Relaxed structures from a DFT study of a vacancy of S in free-standing monolayer MoS2 (2H) under 4% biaxial tension

They can include metastable forms and reference structures, such as a clean host or a free molecule. Learned potentials proposed many of the starting structures, and made any amorphous part.

A slab (Mo36S71), relaxed in rev-vdW-DF2:
107
Lattice="19.7809 0 0 -9.8905 17.1308 0 0 0 19" pbc="T T F"
S 16.497 1.928 7.949
S -1.663 4.735 7.948
S 0 1.904 7.978
S 3.285 1.927 7.952
S 6.589 1.91 7.986
S 9.89 1.907 7.989
S 13.192 1.909 7.983
S 1.663 4.734 7.951
S 4.946 4.758 7.99
S 8.241 4.759 7.994
S 11.539 4.759 7.992
S 14.835 4.759 7.986
S -3.301 7.607 7.982
S 0 7.604 7.973
S 3.3 7.605 7.984
S 6.595 7.612 7.994
S 9.89 7.614 7.996
S 13.186 7.613 7.992
S -4.949 10.467 7.988
S -1.651 10.465 7.98
S 1.651 10.465 7.981
S 4.949 10.467 7.989
S 8.244 10.469 7.994
S 11.537 10.469 7.994
S -6.602 13.325 7.985
S -3.301 13.324 7.982
S 0 13.324 7.981
S 3.301 13.324 7.981
S 6.602 13.325 7.985
S 9.89 13.324 7.989
S -8.269 16.179 7.953
S -4.953 16.184 7.976
S -1.65 16.183 7.982
S 1.651 16.182 7.981
S 4.954 16.183 7.974
S 8.272 16.179 7.951
Mo 0.001 0.025 9.471
Mo 3.266 0.019 9.481
Mo 6.586 0.004 9.508
Mo 9.891 0.001 9.512
Mo 13.196 0.004 9.506
Mo 16.517 0.019 9.479
Mo -1.63 2.844 9.469
Mo 1.629 2.842 9.47
Mo 4.931 2.855 9.512
Mo 8.238 2.854 9.519
Mo 11.544 2.854 9.517
Mo 14.85 2.855 9.508
Mo -3.291 5.699 9.507
Mo -0.001 5.672 9.478
Mo 3.29 5.697 9.51
Mo 6.591 5.708 9.522
Mo 9.89 5.709 9.523
Mo 13.19 5.708 9.519
Mo -4.943 8.562 9.516
Mo -1.649 8.556 9.504
Mo 1.648 8.555 9.506
Mo 4.942 8.561 9.518
Mo 8.241 8.566 9.524
Mo 11.539 8.566 9.523
Mo -6.595 11.425 9.518
Mo -3.298 11.42 9.511
Mo 0 11.417 9.507
Mo 3.298 11.42 9.511
Mo 6.595 11.425 9.518
Mo 9.89 11.424 9.522
Mo -8.249 14.288 9.511
Mo -4.953 14.28 9.508
Mo -1.651 14.277 9.508
Mo 1.651 14.277 9.508
Mo 4.954 14.28 9.507
Mo 8.25 14.289 9.511
S 3.232 1.898 11.015
S 6.581 1.901 11.042
S 9.892 1.9 11.044
S 13.202 1.901 11.039
S 16.548 1.897 11.013
S -1.612 4.706 11.012
S 1.609 4.704 11.013
S 4.935 4.753 11.045
S 11.542 4.755 11.049
S 14.846 4.753 11.041
S -3.288 7.603 11.038
S 0 7.582 11.019
S 3.287 7.603 11.04
S 6.589 7.613 11.05
S 13.192 7.612 11.048
S -4.942 10.469 11.043
S -1.646 10.461 11.034
S 1.646 10.462 11.035
S 4.943 10.47 11.044
S 11.541 10.473 11.05
S -6.598 13.337 11.041
S -3.301 13.328 11.036
S 0 13.323 11.034
S 3.302 13.329 11.035
S 6.598 13.338 11.041
S 9.89 13.336 11.045
S -8.269 16.239 11.015
S -4.971 16.194 11.022
S -1.654 16.18 11.036
S 1.656 16.18 11.035
S 4.973 16.195 11.02
S 8.27 16.24 11.014
S 8.24 4.755 11.05
S 9.891 7.613 11.052
S 8.241 10.473 11.05

A slab (Mo36S71, charge -1, net moment 1 μB), relaxed in rev-vdW-DF2:
107
Lattice="19.7809 0 0 -9.8905 17.1308 0 0 0 19" pbc="T T F"
S 3.321 1.906 7.937
S 16.46 1.905 7.937
S 0 1.912 7.974
S 6.602 1.9 7.989
S 9.89 1.901 7.998
S 13.178 1.9 7.989
S -1.652 4.762 7.956
S 1.651 4.763 7.955
S 4.948 4.757 7.993
S 8.244 4.758 8.002
S 11.537 4.759 8.002
S 14.833 4.757 7.993
S -3.298 7.613 7.997
S 0 7.616 7.991
S 3.298 7.612 7.997
S 6.594 7.616 8.006
S 9.891 7.618 8.009
S 13.186 7.616 8.006
S -4.948 10.471 8.007
S -1.649 10.469 8.001
S 1.649 10.469 8.001
S 4.948 10.471 8.006
S 8.244 10.476 8.01
S 11.537 10.476 8.01
S -6.6 13.329 8.001
S -3.296 13.321 7.999
S 0 13.321 7.999
S 3.296 13.321 7.998
S 6.6 13.329 8
S 9.89 13.333 8.006
S -8.264 16.184 7.964
S -4.941 16.174 7.983
S -1.646 16.175 7.995
S 1.645 16.174 7.994
S 4.941 16.174 7.983
S 8.263 16.184 7.964
Mo 1.682 2.831 9.433
Mo 18.098 2.829 9.433
Mo 0 0.036 9.481
Mo 3.283 0.012 9.488
Mo 6.594 -0.001 9.517
Mo 13.187 -0.001 9.516
Mo 16.498 0.012 9.487
Mo 4.944 2.843 9.507
Mo 14.836 2.844 9.507
Mo 8.242 2.851 9.526
Mo 11.539 2.851 9.526
Mo -3.29 5.698 9.512
Mo 0 5.695 9.5
Mo 3.29 5.698 9.512
Mo 6.592 5.707 9.526
Mo 9.891 5.71 9.532
Mo 13.189 5.707 9.526
Mo -4.943 8.564 9.531
Mo -1.646 8.562 9.523
Mo 1.646 8.562 9.523
Mo 4.943 8.564 9.531
Mo 8.242 8.569 9.536
Mo 11.539 8.57 9.536
Mo -6.595 11.43 9.534
Mo -3.296 11.422 9.531
Mo 0 11.42 9.529
Mo 3.296 11.422 9.53
Mo 6.595 11.429 9.534
Mo 9.89 11.433 9.537
Mo -8.248 14.296 9.524
Mo -4.946 14.279 9.521
Mo -1.648 14.274 9.526
Mo 1.648 14.274 9.525
Mo 4.946 14.279 9.521
Mo 8.248 14.295 9.524
Mo 0 17.127 9.524
S 3.246 1.89 11.017
S 6.584 1.898 11.047
S 13.196 1.898 11.047
S 16.534 1.889 11.018
S -1.622 4.687 11.004
S 1.621 4.688 11.005
S 4.933 4.744 11.041
S 14.848 4.744 11.041
S 0 7.592 11.041
S 3.287 7.599 11.05
S -4.963 16.191 11.032
S 1.652 16.179 11.05
S 4.963 16.19 11.031
S -8.265 16.255 11.027
S 8.264 16.255 11.027
S 9.891 1.898 11.053
S 8.238 4.754 11.056
S 11.543 4.754 11.056
S -3.287 7.599 11.05
S 6.589 7.609 11.058
S 9.89 7.614 11.062
S 13.192 7.609 11.058
S -4.944 10.47 11.059
S -1.647 10.464 11.056
S 1.647 10.464 11.055
S 4.944 10.47 11.059
S 8.241 10.477 11.063
S 11.539 10.477 11.063
S -6.597 13.344 11.055
S -3.299 13.328 11.054
S 0 13.324 11.055
S 3.299 13.329 11.053
S 6.597 13.344 11.055
S 9.89 13.348 11.057
S -1.653 16.179 11.05

A slab (Mo36S71, charge -2, net moment 2 μB), relaxed in rev-vdW-DF2:
107
Lattice="19.7809 0 0 -9.8905 17.1308 0 0 0 19" pbc="T T F"
S 3.314 1.899 7.942
S 16.467 1.899 7.942
S -1.653 4.775 7.942
S 1.653 4.774 7.942
S -8.231 16.168 7.943
S 8.231 16.168 7.943
S 0 1.904 7.961
S 6.597 1.902 7.993
S 9.891 1.903 8.003
S 13.184 1.902 7.993
S 4.943 4.757 7.995
S 8.241 4.758 8.005
S 11.539 4.758 8.005
S 14.838 4.758 7.994
S -3.297 7.617 7.992
S 0 7.627 7.981
S 3.297 7.617 7.993
S 6.592 7.614 8.005
S 9.89 7.614 8.008
S 13.188 7.614 8.005
S -4.945 10.47 8.003
S -1.648 10.474 7.995
S 1.648 10.474 7.996
S 4.945 10.469 8.003
S 8.242 10.471 8.006
S 11.539 10.471 8.005
S -6.591 13.323 7.994
S -3.292 13.322 7.996
S 0 13.324 7.996
S 3.292 13.322 7.996
S 6.591 13.323 7.993
S 9.89 13.327 7.996
S -4.933 16.173 7.981
S -1.644 16.176 7.996
S 1.644 16.176 7.996
S 4.933 16.172 7.981
Mo 1.663 2.862 9.424
Mo 18.118 2.863 9.423
Mo 9.89 17.117 9.425
Mo 3.293 0.003 9.486
Mo 16.488 0.003 9.486
Mo 4.934 2.846 9.509
Mo 14.847 2.846 9.508
Mo 8.238 2.852 9.528
Mo 11.543 2.852 9.527
Mo -3.283 5.705 9.507
Mo 0 5.705 9.485
Mo 3.283 5.705 9.508
Mo 6.586 5.706 9.526
Mo 9.89 5.709 9.532
Mo 13.194 5.706 9.525
Mo -4.941 8.564 9.527
Mo -1.645 8.568 9.515
Mo 1.644 8.568 9.515
Mo 4.94 8.564 9.528
Mo 8.241 8.567 9.532
Mo 11.54 8.567 9.532
Mo -6.593 11.426 9.528
Mo -3.294 11.423 9.525
Mo 0 11.423 9.522
Mo 3.294 11.422 9.526
Mo 6.593 11.426 9.528
Mo 9.89 11.43 9.526
Mo -8.24 14.291 9.509
Mo -4.941 14.278 9.516
Mo -1.646 14.275 9.523
Mo 1.647 14.275 9.523
Mo 4.941 14.278 9.516
Mo 8.24 14.291 9.509
Mo -3.296 17.126 9.516
Mo 0 17.127 9.526
Mo 3.296 17.126 9.515
S 3.228 1.897 11.004
S 6.579 1.897 11.045
S 13.203 1.898 11.044
S 16.553 1.897 11.003
S -1.608 4.702 11.002
S 1.608 4.701 11.002
S 4.923 4.746 11.037
S 14.858 4.746 11.037
S -3.284 7.604 11.044
S 0 7.598 11.029
S 3.284 7.603 11.044
S -1.646 10.467 11.048
S 1.646 10.466 11.048
S -6.596 13.341 11.045
S -3.297 13.327 11.048
S 3.297 13.327 11.048
S 6.596 13.341 11.045
S 9.89 13.35 11.038
S -8.271 16.244 11.003
S -4.959 16.187 11.03
S -1.651 16.178 11.048
S 1.652 16.178 11.048
S 4.959 16.187 11.029
S 8.271 16.244 11.004
S 9.891 1.9 11.052
S 8.235 4.755 11.054
S 11.546 4.755 11.054
S 6.587 7.61 11.054
S 9.891 7.614 11.058
S 13.194 7.61 11.054
S -4.942 10.471 11.052
S 4.942 10.471 11.052
S 8.242 10.477 11.054
S 11.539 10.477 11.054
S 0 13.324 11.05
